Relaxed crystal structures

Tb2Ta2C3 (C2/m), relaxed in r2SCAN:
{"group": "C2/m", "cell": {"a": 11.773, "b": 3.396, "c": 5.803, "beta": 109.01}, "sites": [["Tb", "4i", 0.3895, 0, 0.1666], ["Ta", "4i", 0.1485, 0, 0.3337], ["C", "2a", 0, 0, 0], ["C", "4i", 0.2549, 0, 0.7286]]}

Sc2Ta2C3 (R-3m), relaxed in r2SCAN:
{"group": "R-3m", "cell": {"a": 3.221, "c": 31.38}, "sites": [["Sc", "6c", 0, 0, 0.1196], ["Ta", "6c", 0, 0, 0.3723], ["C", "3a", 0, 0, 0], ["C", "6c", 0, 0, 0.2527]]}

Tb2Ta2C3 (R-3m), relaxed in r2SCAN:
{"group": "R-3m", "cell": {"a": 3.32, "c": 33.465}, "sites": [["Tb", "6c", 0, 0, 0.1152], ["Ta", "6c", 0, 0, 0.369], ["C", "3a", 0, 0, 0], ["C", "6c", 0, 0, 0.2596]]}
